Relaxed structures: amorphous SiO2/HfO2 with an oxide layer of 75% Lu and 25% Nd

Each slab has the added oxide between SiO2 below and HfO2 above. Learned potentials melted, quenched and relaxed it. DFT then relaxed only its middle, for up to 12 steps.

A slab (Hf24Lu6Nd2O108Si24), relaxed in r2SCAN:
164
Lattice="10.5 0 0 0 10.5 0 0 0 29" pbc="T T F"
O 8.038 7.598 5.177
O 9.515 9.741 5.2
O 1.297 8.131 5.263
O 1.598 0.231 5.427
O 1.614 5.299 5.38
O 8.597 4.931 5.563
O 2.584 2.646 5.677
O 6.602 9.758 5.656
Si 8.099 9.102 5.807
Si 0.568 9.525 5.76
O 4.185 0.449 6.138
Si 8.619 6.443 6.141
Si 1.216 6.733 6.103
O 0.085 3.268 6.175
Si 1.607 3.85 6.185
Si 2.69 1.112 6.26
O 10.165 6.702 6.543
Si 9.147 3.828 6.638
O 7.977 2.748 6.804
Si 5.559 10.349 6.796
O 2.138 6.81 7.438
O 8.351 9.051 7.419
O 0.426 9.484 7.386
O 6.371 1.012 7.543
O 7.773 6.522 7.514
O 2.039 4.202 7.703
O 2.243 1.185 7.829
O 9.152 0.88 8.004
Si 7.746 1.691 8
O 5.19 9.317 8.028
O 9.245 4.48 8.147
Si 9.56 9.828 8.174
Si 2.451 5.575 8.451
Si 8.066 5.465 8.694
O 4.051 5.562 8.697
O 6.657 4.666 8.774
Si 2.43 1.184 9.381
O 7.474 2.138 9.567
Si 5.381 5.272 9.604
Si 4.781 9.677 9.573
O 9.68 9.336 9.697
O 3.268 10.344 9.672
O 1.723 5.743 9.874
O 8.588 6.186 10.014
O 5.908 0.187 10.07
O 0.983 1.085 10.193
O 2.888 2.456 10.297
O 6.038 6.606 10.259
O 4.602 8.555 10.693
Si 6.97 1.157 10.779
O 5.049 4.269 10.848
Si 7.465 6.792 11.025
Si 8.976 9.422 11.189
O 8.268 0.374 11.314
Si 1.516 2.34 11.295
O 0.816 3.767 11.331
O 7.785 8.337 11.293
Si 1.475 5.278 11.419
Lu 1.47 10.026 11.84
O 6.224 1.691 12.125
O 2.948 5.093 12.207
O 4.085 0.077 12.321
Si 4.375 4.332 12.314
O 7.536 5.855 12.296
O 0.701 6.275 12.341
Si 4.249 8.887 12.267
O 10.14 9.291 12.258
O 2.696 8.422 12.459
O 1.575 1.484 12.62
Si 4.866 1.368 12.998
O 4.114 2.847 12.97
O 5.299 8.261 13.259
O 5.261 5.16 13.421
Si 6.929 5.321 13.679
O 7.544 3.918 14.071
Lu 1.8 6.974 14.053
O 5.043 0.957 14.541
O 7.184 6.466 14.796
Lu 5.044 7.415 15.195
O 3.116 8.436 15.197
O 8.721 9.292 15.258
O 0.209 6.692 15.383
O 2.49 5.444 15.454
Nd 7.287 0.338 15.563
O 9.314 1.787 15.949
Lu 8.775 7.452 15.905
Lu 8.248 3.553 15.98
Nd 3.857 3.668 16.008
Lu 3.593 10.362 16.034
O 2.223 1.739 16.152
O 5.307 5.514 16.305
O 5.701 9.065 16.331
O 6.335 2.461 16.477
O 10.245 4.127 16.791
Hf 1.079 5.691 16.939
Hf 0.434 2.109 17.088
O 2.202 3.972 17.747
O 7.425 7.3 17.812
O 10.02 7.44 17.752
O 2.444 10.074 17.801
O 10.359 0.216 17.876
O 4.861 0.448 17.89
O 7.419 0.258 18.032
O 7.639 4.109 17.975
O 2.055 7.237 17.97
Hf 6.158 5.567 18.077
Hf 0.792 8.963 18.32
Hf 6.077 2.064 18.428
O 4.897 3.949 18.392
Hf 6.019 9.024 18.405
O 4.967 7.099 18.578
O 9.863 2.327 19.012
Hf 8.914 0.433 19.401
Hf 3.392 0.328 19.476
Hf 3.176 3.623 19.517
Hf 8.759 7.282 19.474
Hf 8.848 3.977 19.59
O 9.925 5.583 19.565
Hf 3.276 7.389 19.558
O 9.838 9.079 19.748
O 4.559 2.001 19.801
O 4.54 9.175 19.76
O 2.046 1.973 19.918
O 7.462 2.075 19.958
O 2.578 5.525 20.029
O 7.297 5.623 19.991
O 7.331 8.946 19.954
O 2 9.017 20.016
O 3.291 0.298 21.639
O 8.541 0.297 21.643
O 3.288 3.797 21.641
O 8.54 3.797 21.645
O 3.291 7.297 21.637
O 8.543 7.296 21.643
O 0.762 0.297 21.831
O 6.013 0.297 21.835
O 0.761 3.798 21.835
O 6.011 3.795 21.834
O 0.762 7.298 21.834
O 6.015 7.296 21.834
Hf 1.877 2.049 22.122
Hf 7.128 2.047 22.127
Hf 1.876 5.549 22.121
Hf 7.128 5.545 22.125
Hf 1.878 9.047 22.12
Hf 7.129 9.047 22.125
Hf 4.541 0.295 23.224
Hf 9.794 0.296 23.226
Hf 4.54 3.795 23.225
Hf 9.791 3.796 23.229
Hf 4.541 7.296 23.222
Hf 9.792 7.297 23.227
O 0.439 2.045 23.648
O 3.245 2.049 23.597
O 8.497 2.049 23.602
O 0.438 5.547 23.65
O 5.686 5.545 23.647
O 8.495 5.548 23.601
O 3.244 5.552 23.596
O 0.439 9.047 23.647
O 5.688 9.045 23.647
O 8.497 9.05 23.6
O 3.246 9.05 23.594
O 5.688 2.046 23.652

A slab (Hf24Lu6Nd2O108Si24), relaxed in r2SCAN:
164
Lattice="10.5 0 0 0 10.5 0 0 0 29" pbc="T T F"
O 3.55 8.438 5.129
O 6.117 7.909 5.191
O 0.806 8.001 5.324
O 8.722 7.001 5.362
O 2.307 5.9 5.571
O 5.354 0.035 5.788
O 6.654 5.325 5.832
Si 2.321 7.546 5.751
Si 4.986 8.916 5.816
Si 7.18 6.887 5.921
O 6.625 2.439 6.193
Si 10.06 7.42 6.228
Si 6.469 0.862 6.713
O 7.717 10.283 6.657
O 0.992 3.598 6.764
Si 6.401 3.985 6.774
Si 1.484 5.181 6.819
O 0.138 6.085 6.989
O 4.889 4.062 7.344
O 9.618 8.591 7.28
O 7.299 7.582 7.407
O 2.421 7.739 7.366
O 4.834 8.659 7.422
Si 8.091 9.01 7.644
O 7.447 4.266 7.973
O 2.571 5.163 8.045
Si 1.266 2.675 8.099
O 0.709 1.144 8.212
Si 3.432 8.661 8.216
O 2.777 10.134 8.209
O 6.251 1.048 8.338
O 2.889 2.609 8.29
Si 3.678 4.028 8.411
O 7.972 9.662 9.124
Si 1.575 0.105 9.195
O 0.704 3.547 9.374
Si 7.908 4.268 9.476
Si 6.724 0.102 9.618
O 8.966 5.484 9.625
O 3.54 8.126 9.743
O 8.728 2.904 9.84
O 0.683 9.393 9.778
O 4.206 4.398 9.866
O 5.666 9.462 10.039
O 5.569 6.687 10.337
O 2.284 0.837 10.48
Si 10.161 3.166 10.524
O 6.681 4.368 10.501
Si 4.909 8.158 10.62
Si 5.311 5.159 10.752
O 0.184 7.028 10.912
O 7.029 0.967 10.955
Si 9.43 6.039 11.079
Si 0.314 8.66 11.215
O 0.225 1.973 11.416
O 9.889 4.38 11.709
Si 1.807 1.688 11.779
O 2.664 3.078 11.854
O 8.239 6.593 11.898
O 9.533 9.308 11.932
O 5.171 2.365 12.117
O 4.928 8.303 12.209
Si 6.681 1.815 12.311
O 4.68 4.913 12.273
O 1.521 8.856 12.287
O 7.714 3.039 12.558
Si 4.046 3.397 12.633
Nd 7.486 8.345 12.999
O 1.877 1.008 13.221
Si 9.079 3.674 13.22
Lu 3.243 8.696 13.532
O 6.664 0.839 13.608
Lu 0.318 10.075 13.931
O 9.796 2.477 13.971
O 9.022 5.019 14.047
O 6.645 6.375 14.146
O 4.228 10.495 14.136
O 3.852 3.44 14.238
O 9.141 8.955 14.513
Lu 4.853 5.492 14.704
Si 5.702 0.188 14.814
O 3.61 7.096 14.915
O 1.786 9.054 15.061
O 6.405 9.261 15.06
Nd 2.858 1.465 15.376
Hf 7.847 5.65 15.571
O 0.576 0.872 15.944
O 7.432 3.747 16.011
Lu 9.283 2.481 16.097
O 5.222 0.965 16.187
Hf 8.261 9.342 16.208
O 7.813 0.775 16.311
O 0.096 4.25 16.396
O 7.805 7.447 16.468
O 5.799 5.549 16.572
Lu 2.512 7.702 16.62
O 9.783 9.484 17.583
O 2.491 2.31 17.676
O 2.289 5.739 17.733
O 2.26 9.562 17.761
O 8.082 5.567 17.903
Hf 0.704 0.349 17.974
Hf 6.461 0.896 17.987
Hf 1.132 3.977 17.97
Hf 6.599 4.16 18.029
Lu 6.32 7.274 18.032
O 10.415 2.236 18.083
O 7.827 2.457 18.058
O 7.099 9.399 18.088
O 4.215 7.829 18.201
O 5.264 2.669 18.455
O 4.725 0.301 19.092
O 5.339 5.5 19.09
Hf 3.589 2.125 19.397
Hf 3.462 5.922 19.411
Hf 3.387 9.331 19.413
O 10.302 4.314 19.478
O 9.985 7.61 19.48
Hf 8.788 9.229 19.465
Hf 9.034 2.313 19.605
Hf 9.038 5.908 19.605
O 10.019 0.396 19.687
O 2.653 4.016 19.811
O 2.248 0.584 19.888
O 7.513 0.711 19.915
O 7.454 7.513 19.945
O 7.636 4.058 19.993
O 2.45 7.579 20.034
O 3.478 2.328 21.612
O 8.727 2.325 21.611
O 3.478 5.817 21.611
O 8.727 5.822 21.61
O 3.481 9.318 21.606
O 8.733 9.32 21.61
O 0.948 2.321 21.802
O 6.198 2.322 21.805
O 0.949 5.819 21.802
O 6.199 5.82 21.807
O 0.953 9.321 21.809
O 6.204 9.319 21.799
Hf 2.064 0.572 22.091
Hf 7.316 0.572 22.087
Hf 2.068 4.071 22.093
Hf 7.317 4.071 22.093
Hf 2.068 7.569 22.089
Hf 7.319 7.57 22.093
Hf 4.73 2.321 23.198
Hf 9.979 2.321 23.196
Hf 4.73 5.819 23.199
Hf 9.981 5.82 23.196
Hf 4.733 9.318 23.191
Hf 9.98 9.319 23.198
O 0.624 0.572 23.62
O 3.433 0.573 23.562
O 5.874 0.568 23.612
O 8.681 0.574 23.564
O 0.628 4.068 23.619
O 3.434 4.078 23.572
O 5.878 4.067 23.623
O 8.685 4.078 23.569
O 0.629 7.568 23.619
O 3.437 7.571 23.561
O 5.88 7.572 23.619
O 8.687 7.572 23.568

A slab (Hf24Lu6Nd2O108Si24), relaxed in r2SCAN:
164
Lattice="10.5 0 0 0 10.5 0 0 0 29" pbc="T T F"
O 10.174 3.996 5.183
O 0.719 6.55 5.251
O 10.313 9.225 5.344
O 7.575 3.194 5.485
O 9.475 1.37 5.574
O 2.319 4.42 5.561
O 6.128 1.006 5.661
O 4.923 3.544 5.836
Si 0.816 5 5.815
Si 9.132 2.937 5.891
Si 0.765 8.012 5.955
O 2.261 8.677 6.015
O 4.152 6.164 6.104
Si 10.264 0.127 6.228
Si 6.217 2.586 6.162
O 5.412 8.695 6.238
Si 3.755 4.588 6.334
O 3.888 0.28 6.414
O 1.303 0.606 6.444
Si 5.433 10.312 6.555
Si 2.505 10.096 6.817
Si 4.936 7.294 6.98
O 0.504 5.069 7.413
O 6.242 6.45 7.427
O 9.269 3.171 7.496
O 0.287 7.834 7.499
O 9.679 10.195 7.691
O 6.409 2.52 7.787
O 8.171 8.088 7.849
O 3.454 4.271 7.898
O 6.099 10.469 8.038
Si 9.619 8.668 8.249
Si 9.75 4.507 8.281
O 4.032 7.667 8.284
O 8.523 5.543 8.407
Si 7.463 6.754 8.42
O 2.544 9.824 8.409
Si 6.594 1.3 8.849
Si 3.354 8.712 9.33
O 8.106 1.537 9.433
Si 3.079 4.037 9.422
O 2.742 2.512 9.673
O 9.958 3.834 9.774
O 1.751 4.957 9.815
O 9.515 8.638 9.869
O 7.256 7.136 10.002
O 5.725 1.18 10.229
O 4.587 9.325 10.163
O 4.242 4.691 10.378
O 2.433 7.958 10.449
Si 9.135 2.1 10.553
O 10.476 1.304 10.677
Si 8.153 8.308 10.736
Si 0.526 4.661 10.796
O 7.162 9.576 10.919
Si 5.666 10.218 10.945
O 10.199 5.981 11.186
Lu 1.901 1.854 11.422
O 8.53 2.764 11.861
O 0.75 3.706 12.043
Si 3.895 4.721 11.972
Si 2.375 7.465 12.006
O 2.572 0.018 12.102
O 2.729 5.894 12.195
O 8.734 7.889 12.194
O 3.434 3.221 12.389
Si 9.975 6.887 12.537
O 5.196 10.308 12.496
O 0.902 7.682 12.696
O 5.059 5.111 13.005
O 3.509 8.221 12.953
Si 3.691 9.894 13.023
Lu 9.579 3.737 13.485
O 9.535 5.91 13.745
Nd 4.83 2.916 14.301
O 3.588 10.343 14.557
Lu 4.816 6.499 14.682
O 6.647 7.407 14.838
O 0.22 2.946 15.029
O 7.995 3.908 14.964
O 6.333 1.268 15.187
O 2.882 2.942 15.284
Lu 8.03 6.042 15.625
O 5.229 4.691 15.706
Nd 7.582 9.412 15.728
O 8.973 0.732 15.851
Si 1.505 2.437 15.863
Hf 7.778 2.265 16.041
O 9.234 7.742 16.05
O 1.464 0.806 16.106
O 3.892 7.952 16.079
Hf 2.619 9.548 16.12
O 1.06 9.092 17.378
O 1.206 2.926 17.458
O 6.33 6.363 17.563
O 6.167 9.601 17.645
Lu 10.241 0.665 17.685
O 6.476 2.347 17.659
O 8.856 5.759 17.731
O 9.037 2.674 17.765
O 0.881 6 17.797
O 3.595 9.87 17.799
O 3.867 2.435 17.866
Lu 4.995 4.358 17.854
Hf 10.113 7.67 17.911
O 8.875 9.478 17.88
O 3.71 6.101 17.956
Hf 4.915 7.766 18.031
Hf 10.308 4.31 18.238
Hf 5.066 0.858 18.263
O 1.292 0.79 19.232
Hf 2.462 2.564 19.321
Hf 7.512 6.077 19.314
Hf 7.705 2.548 19.389
O 6.536 4.308 19.386
Hf 2.304 6.04 19.36
Hf 2.235 9.509 19.415
Hf 7.576 9.546 19.396
O 1.15 7.824 19.565
O 6.396 7.845 19.577
O 6.457 0.801 19.678
O 1.2 4.24 19.653
O 8.961 7.681 19.698
O 3.721 7.936 19.73
O 8.977 0.828 19.761
O 3.694 4.274 19.795
O 9.031 4.263 19.841
O 3.778 0.811 19.86
O 2.594 2.558 21.461
O 7.845 2.56 21.466
O 2.586 6.044 21.464
O 7.836 6.044 21.466
O 2.593 9.548 21.463
O 7.845 9.548 21.464
O 10.369 2.55 21.656
O 5.119 2.553 21.659
O 10.362 6.046 21.66
O 5.112 6.052 21.665
O 5.115 9.549 21.66
O 10.369 9.545 21.652
Hf 4.004 0.802 21.948
Hf 9.255 0.797 21.946
Hf 9.25 7.795 21.948
Hf 3.998 4.301 21.951
Hf 9.245 4.297 21.952
Hf 3.998 7.799 21.951
Hf 1.336 2.549 23.044
Hf 6.587 2.552 23.048
Hf 1.331 6.045 23.048
Hf 1.335 9.545 23.044
Hf 6.585 9.549 23.046
Hf 6.582 6.05 23.052
O 2.626 0.801 23.412
O 7.878 0.802 23.413
O 2.622 4.298 23.422
O 7.872 4.301 23.427
O 2.623 7.797 23.419
O 7.875 7.797 23.417
O 0.188 0.795 23.471
O 5.438 0.801 23.474
O 0.181 4.296 23.478
O 5.431 4.301 23.48
O 0.184 7.798 23.476
O 5.434 7.804 23.481

A slab (Hf24Lu6Nd2O108Si24), relaxed in r2SCAN:
164
Lattice="10.5 0 0 0 10.5 0 0 0 29" pbc="T T F"
O 3.506 0.895 5.098
O 6.03 0.002 5.225
O 0.724 1.404 5.248
O 8.492 1.073 5.326
O 3.828 8.836 5.537
Si 4.524 10.298 5.761
Si 2.151 1.126 5.981
Si 9.848 1.529 6.106
O 1.508 7.546 6.098
Si 7.138 0.727 6.171
O 4.62 3.964 6.21
O 7.426 4.479 6.154
O 1.972 4.996 6.307
O 9.909 5.659 6.389
O 9.697 3.078 6.512
Si 2.565 8.672 6.581
O 6.497 2.115 6.742
O 1.912 10.171 6.703
Si 6.124 3.7 6.813
Si 0.924 6.165 6.772
O 2.488 2.455 6.877
Si 3.104 3.962 6.878
Si 8.919 4.444 6.86
O 4.598 0.019 7.399
O 9.974 0.565 7.419
O 7.571 10.186 7.355
O 3.237 8.404 8.056
Si 8.942 10.105 8.237
O 3.309 4.565 8.343
O 0.801 6.593 8.342
O 6.092 4.233 8.357
O 8.658 4.427 8.479
O 9.435 8.549 8.471
Si 4.135 9.627 8.684
Si 10.347 7.494 9.323
O 5.446 8.83 9.299
Si 7.352 4.138 9.363
O 8.813 0.326 9.662
Si 3.235 3.912 9.81
O 3.459 10.374 9.944
O 3.54 2.358 9.957
O 7.553 2.692 9.964
O 1.714 4.164 10.295
O 9.589 6.441 10.25
O 0.739 8.422 10.364
O 6.979 5.187 10.601
Si 8.094 1.343 10.676
Si 5.979 8.309 10.714
O 4.292 4.647 10.763
Si 3.272 1.13 10.999
O 7.499 8.079 10.962
O 6.694 0.609 11.053
O 5.132 6.957 11.26
Si 5.54 5.342 11.442
O 1.77 6.406 11.649
Si 1.361 4.848 11.683
Si 1.083 7.872 11.843
O 1.944 1.185 11.858
O 5.278 9.267 11.87
O 8.918 1.683 11.974
Lu 8.558 6.569 11.975
O 4.439 1.163 12.21
Si 5.792 0.278 12.325
O 10.359 4.7 12.292
O 2.251 8.732 12.557
O 2.365 4.138 12.817
O 10.285 7.715 12.848
O 5.883 4.977 12.927
Hf 4.046 8.068 13.047
O 6.647 0.211 13.705
O 6.543 7.602 13.8
Si 10.174 4.482 13.938
O 3.418 6.428 13.898
Lu 8.684 1.2 13.966
Nd 1.488 1.379 14.027
Si 2.595 5.089 14.124
O 10.14 2.893 14.226
O 8.787 5.277 14.199
O 10.258 10.36 14.24
O 4.296 9.443 14.435
O 1.017 5.244 14.622
Nd 6.566 5.748 14.993
Lu 10.269 8.354 14.969
O 3.581 4.254 15.169
Lu 6.54 9.009 15.291
O 8.386 7.906 15.897
O 8.065 1.432 15.984
O 1.525 7.824 16.042
O 5.083 7.55 16.08
O 1.638 2.913 16.198
Lu 3.11 9.279 16.205
O 1.683 0.361 16.301
Si 2.844 3.878 16.551
O 2.573 5.233 17.404
O 6.866 5.983 17.546
O 4.214 0.041 17.656
O 3.609 2.995 17.718
O 6.565 3.11 17.747
O 10.103 3.182 17.746
O 10.17 5.898 17.658
Hf 1.117 1.683 17.783
Hf 8.362 2.077 17.763
O 10.293 8.404 17.921
O 6.758 8.557 17.864
Hf 1.376 6.995 17.965
Hf 5.205 7.18 18.007
Hf 8.547 7.182 17.976
O 3.26 8.055 18.05
O 9.872 0.682 18.304
Hf 5.181 1.736 18.461
O 7.049 0.782 18.606
O 1.74 0.3 19.203
O 4.731 5.585 19.162
Hf 10.153 4.506 19.334
Lu 6.74 4.558 19.347
Hf 3.114 4.389 19.43
Hf 3.371 9.641 19.431
Hf 6.644 9.636 19.543
Hf 10.449 9.637 19.453
O 1.5 3.021 19.644
O 1.472 5.637 19.614
O 8.554 5.824 19.554
O 8.53 3.145 19.838
O 8.522 8.676 19.818
O 4.888 3.071 19.939
O 1.521 8.344 19.875
O 5.074 8.278 19.865
O 4.948 0.365 19.998
O 3.244 4.246 21.544
O 6.748 4.244 21.54
O 10.259 4.245 21.544
O 10.257 9.496 21.548
O 3.252 9.494 21.552
O 6.756 9.495 21.553
O 3.255 1.718 21.744
O 6.76 1.719 21.741
O 10.258 1.718 21.746
O 3.251 6.969 21.745
O 6.753 6.969 21.736
O 10.252 6.97 21.739
Hf 1.506 2.836 22.032
Hf 5.005 2.835 22.026
Hf 8.509 2.833 22.029
Hf 1.502 8.086 22.032
Hf 5.003 8.086 22.036
Hf 8.504 8.086 22.032
Hf 3.257 0.249 23.135
Hf 10.258 0.247 23.136
Hf 6.758 0.252 23.135
Hf 3.249 5.497 23.129
Hf 6.751 5.499 23.125
Hf 10.252 5.5 23.129
O 1.502 4.207 23.506
O 4.999 4.206 23.495
O 8.502 4.208 23.496
O 1.504 9.455 23.507
O 5.006 9.456 23.509
O 8.511 9.456 23.505
O 1.508 1.398 23.562
O 5.009 1.399 23.555
O 8.507 1.399 23.562
O 1.498 6.649 23.559
O 5.004 6.646 23.557
O 8.499 6.648 23.556

A slab (Hf24Lu6Nd2O108Si24), relaxed in r2SCAN:
164
Lattice="10.5 0 0 0 10.5 0 0 0 29" pbc="T T F"
O 4.682 3.587 5.176
O 3.889 1.062 5.26
O 7.399 4.626 5.287
O 5.248 6.187 5.253
O 4.439 8.883 5.35
O 2.062 2.992 5.612
O 0.279 1.008 5.692
Si 5.783 4.693 5.671
Si 3.622 2.554 5.899
O 9.86 3.636 5.864
O 8.658 9.953 5.948
O 9.553 6.292 6.022
Si 5.192 7.603 6.048
Si 4.602 10.347 6.057
O 6.201 0.14 6.224
Si 0.587 2.57 6.184
Si 8.778 4.847 6.188
O 6.732 8.081 6.325
O 0.325 8.695 6.459
Si 10.162 10.208 6.489
Si 7.301 9.563 6.727
Si 10.303 7.266 7.113
O 5.727 4.439 7.263
O 4.367 7.405 7.418
O 3.867 2.398 7.518
O 4.069 10.345 7.602
O 8.222 4.952 7.735
O 1.017 6.368 7.729
O 0.714 2.523 7.8
O 10.142 0.188 8.044
O 7.586 9.566 8.33
Si 6.739 4.906 8.421
O 9.318 7.638 8.357
Si 4.22 1.172 8.544
Si 10.347 1.604 8.811
Si 4.479 6.776 8.891
O 5.81 1.422 9.037
O 3.168 5.814 8.986
O 6.02 6.213 8.977
O 8.711 1.987 9.059
Si 1.675 6.407 9.185
Si 8.559 8.69 9.318
Si 7.158 2.202 9.637
O 6.813 3.78 9.56
O 1.598 7.995 9.62
O 3.208 1.02 9.781
O 0.629 1.571 10.211
O 0.796 5.54 10.213
O 9.753 9.293 10.342
O 4.423 7.475 10.367
O 7.495 8.11 10.364
Si 0.76 8.712 10.812
Si 2.022 1.039 10.906
O 7.262 1.873 11.219
O 8.861 6.068 11.239
O 1.601 9.998 11.357
Si 10.457 5.959 11.55
Si 7.686 7.114 11.649
Si 4.723 6.584 11.73
O 3.91 5.207 11.889
O 6.319 6.293 11.861
O 0.472 7.513 11.887
O 2.479 1.981 12.121
O 0.167 4.813 12.624
Si 6.787 1.87 12.775
O 4.338 7.58 12.94
O 8.106 8.026 12.896
O 6.424 0.303 13.067
Lu 3.474 3.593 13.076
Lu 8.488 9.998 13.054
O 5.435 2.652 13.222
O 8.251 2.069 13.589
Lu 9.978 3.477 14.075
O 10.459 9.585 14.212
O 2.23 8.268 14.258
Si 3.694 7.567 14.403
O 1.676 3.696 14.614
O 2.398 0.312 14.95
Nd 4.901 0.62 14.904
Si 1.422 9.486 14.926
O 3.307 6.066 14.957
O 7.851 10.028 15.076
O 10.207 5.642 15.229
O 4.639 8.532 15.311
O 10.434 1.618 15.385
O 6.745 4.744 15.566
O 3.855 2.673 15.707
O 7.695 7.297 15.671
Hf 1.583 5.405 15.815
O 6.551 1.939 15.888
Hf 1.829 2.023 15.939
Lu 9.416 8.556 15.905
Hf 8.388 1.276 16.06
O 9.004 3.472 16.098
Hf 8.406 5.549 16.262
Lu 6.42 8.728 16.451
O 1.049 8.968 16.464
Hf 5.513 3.676 16.579
O 1.162 3.848 17.166
O 5.229 10.413 17.29
O 8.489 9.878 17.351
O 9.476 7.026 17.461
O 1.775 1.047 17.673
O 5.074 5.507 17.655
O 1.925 6.221 17.691
Hf 9.75 3.361 18.02
O 8.884 1.64 18.096
O 6.114 3.023 18.309
O 8.574 4.886 18.261
Nd 1.489 8.276 18.647
O 6.38 8.276 18.561
O 3.111 3.235 19.127
O 3.838 8.376 19.142
Hf 1.887 4.835 19.22
Hf 5.189 6.673 19.158
Hf 5.191 9.904 19.154
Hf 8.913 6.685 19.342
Hf 8.84 10.36 19.287
O 9.719 8.55 19.435
Hf 1.85 1.63 19.488
O 0.553 3.217 19.558
O 6.958 0.349 19.93
O 3.768 0.823 19.945
Lu 5.003 2.925 19.915
O 0.228 5.976 19.909
O 0.163 0.536 19.953
O 3.533 5.756 20.009
O 7.007 6.136 19.995
O 1.829 4.417 21.607
O 5.327 4.417 21.607
O 8.823 4.419 21.61
O 1.838 9.667 21.603
O 5.339 9.667 21.608
O 8.834 9.669 21.604
O 1.831 1.696 21.797
O 5.332 1.695 21.804
O 8.831 1.699 21.801
O 1.832 6.946 21.801
O 5.334 6.946 21.803
O 8.833 6.947 21.802
Hf 0.081 0.584 22.083
Hf 3.581 0.582 22.087
Hf 7.082 0.582 22.09
Hf 0.081 5.833 22.09
Hf 3.582 5.833 22.088
Hf 7.081 5.831 22.091
Hf 1.829 3.168 23.19
Hf 5.328 3.17 23.192
Hf 8.828 3.169 23.194
Hf 1.835 8.42 23.189
Hf 5.336 8.42 23.194
Hf 8.835 8.42 23.191
O 0.081 2.021 23.614
O 3.576 2.025 23.613
O 7.08 2.022 23.618
O 0.074 4.464 23.564
O 3.577 4.467 23.564
O 7.072 4.464 23.567
O 0.085 7.274 23.617
O 3.584 7.276 23.613
O 7.086 7.272 23.618
O 0.084 9.716 23.556
O 3.586 9.718 23.564
O 7.087 9.716 23.566

A slab (Hf24Lu6Nd2O108Si24), relaxed in r2SCAN:
164
Lattice="10.5 0 0 0 10.5 0 0 0 29" pbc="T T F"
O 6.951 3.549 5.1
O 6.337 0.711 5.17
O 8.089 6.135 5.426
O 4.456 2.57 5.471
O 9.718 8.455 5.483
Si 6.037 2.273 5.612
O 1.895 8.942 5.634
O 7.079 8.586 5.652
O 0.237 0.528 5.777
Si 8.378 7.651 6.018
O 2.039 2.406 6.107
Si 7.242 4.876 6.073
Si 0.393 9.435 6.076
O 4.548 9.423 6.142
Si 6.135 9.835 6.091
O 3.613 6.975 6.162
O 5.799 5.492 6.466
Si 3.227 8.515 6.489
O 9.952 2.892 6.598
Si 0.662 1.818 6.683
Si 3.451 2.865 6.726
O 3.433 4.455 7.009
Si 4.321 5.8 7.032
O 6.229 2.314 7.209
O 8.01 4.345 7.417
O 8.595 7.397 7.605
O 6.647 10.227 7.589
O 0.296 9.447 7.689
Si 8.977 3.139 7.881
O 3.767 2.085 8.144
O 2.76 8.645 8.063
Si 6.831 1.205 8.21
O 0.946 1.65 8.294
O 8.358 1.677 8.312
O 4.397 6.359 8.529
Si 1.286 8.733 8.751
O 0.512 7.299 8.927
O 10.014 3.716 9
Si 9.35 7.374 9.023
Si 0.834 2.863 9.433
O 2.303 3.544 9.587
Si 3.535 2.427 9.702
O 5.48 8.827 9.734
O 9.107 8.815 9.735
O 6.39 0.792 9.764
Si 4.796 7.333 9.823
O 8.632 6.239 9.925
O 4.924 3.081 10.228
O 1.134 9.463 10.195
O 3.081 1.129 10.483
O 5.934 6.403 10.493
Si 6.154 9.982 10.771
Si 7.393 5.854 10.887
O 3.588 7.556 10.917
Si 10.055 9.383 10.903
O 0.52 2.538 10.97
O 7.223 4.245 10.981
O 9.635 0.4 11.273
Si 5.866 3.438 11.494
Lu 2.949 9.807 11.505
O 7.329 9.497 11.765
O 4.968 10.28 11.916
Si 0.052 1.49 12.043
O 10.189 8.532 12.222
O 6.567 2.177 12.293
O 7.612 6.509 12.348
O 4.952 4.341 12.457
O 1.36 0.684 12.631
Nd 3.869 6.176 12.883
O 9.752 2.181 13.24
Lu 8.634 9.158 13.516
O 2.572 9.274 13.622
Lu 5.535 0.778 13.803
Hf 7.918 2.676 13.888
Si 7.42 6.241 13.928
O 2.088 5.675 14.098
Si 1.435 10.326 14.073
O 8.062 4.729 14.167
O 5.825 6.421 14.397
O 7.491 0.4 14.461
O 6.036 2.735 14.613
O 10.392 10.198 14.594
O 8.289 7.362 14.675
O 1.968 0.873 15.226
O 0.616 3.66 15.729
O 8.7 2.531 15.762
O 4.985 0.867 15.941
O 3.99 4.533 15.925
Hf 2.019 5.168 15.909
Hf 0.117 1.619 16.044
Lu 9.269 4.717 16.077
Hf 5.256 3.031 16.376
Hf 5.185 6.329 16.409
O 3.234 6.94 16.399
O 6.7 4.779 16.58
O 0.316 6.052 16.924
Nd 7.411 0.458 16.952
Lu 3.079 0.483 17.081
O 6.361 7.754 17.177
O 9.57 0.577 17.38
O 1.355 1.907 17.611
O 1.335 9.438 17.621
O 3.932 2.413 17.759
O 3.941 9.136 17.781
O 6.526 2.524 17.962
Hf 2.295 7.789 18.03
O 9.105 4.308 18.184
O 5.125 5.598 18.366
Hf 7.149 4.629 18.545
O 2.162 5.639 18.515
O 8.092 9.178 18.477
Si 7.168 7.856 18.607
O 8.016 6.484 18.861
Hf 0.083 5.607 18.985
Lu 10.204 9.635 19.014
O 3.384 0.726 19.506
Hf 1.785 2.246 19.493
Hf 4.985 2.219 19.509
O 0.524 7.541 19.492
Hf 4.5 9.412 19.661
Hf 3.763 5.529 19.785
O 3.338 7.624 19.789
O 6.076 7.983 19.83
O 5.922 0.437 19.909
O 3.387 3.589 19.957
O 0.747 3.966 19.979
O 0.752 0.646 20.065
O 6.088 3.926 20.088
O 4.727 2.266 21.671
O 9.979 2.266 21.664
O 4.728 5.766 21.671
O 9.979 5.767 21.665
O 4.729 9.265 21.67
O 9.979 9.265 21.666
O 2.006 2.261 21.866
O 7.254 2.261 21.866
O 2.006 5.761 21.864
O 7.255 5.762 21.865
O 2.007 9.261 21.862
O 7.257 9.26 21.866
Hf 0.894 0.511 22.15
Hf 0.894 4.011 22.149
Hf 0.893 7.511 22.148
Hf 6.143 0.51 22.155
Hf 6.142 4.011 22.155
Hf 6.143 7.511 22.155
Hf 8.731 2.26 23.25
Hf 3.479 2.26 23.255
Hf 3.478 5.76 23.255
Hf 8.73 5.761 23.251
Hf 3.478 9.259 23.253
Hf 8.731 9.259 23.252
O 4.774 0.513 23.627
O 10.026 0.515 23.622
O 4.775 4.013 23.629
O 10.026 4.012 23.621
O 4.774 7.514 23.628
O 10.027 7.514 23.623
O 2.334 0.51 23.677
O 7.586 0.51 23.678
O 2.333 4.012 23.677
O 7.586 4.011 23.677
O 2.333 7.511 23.676
O 7.585 7.51 23.679
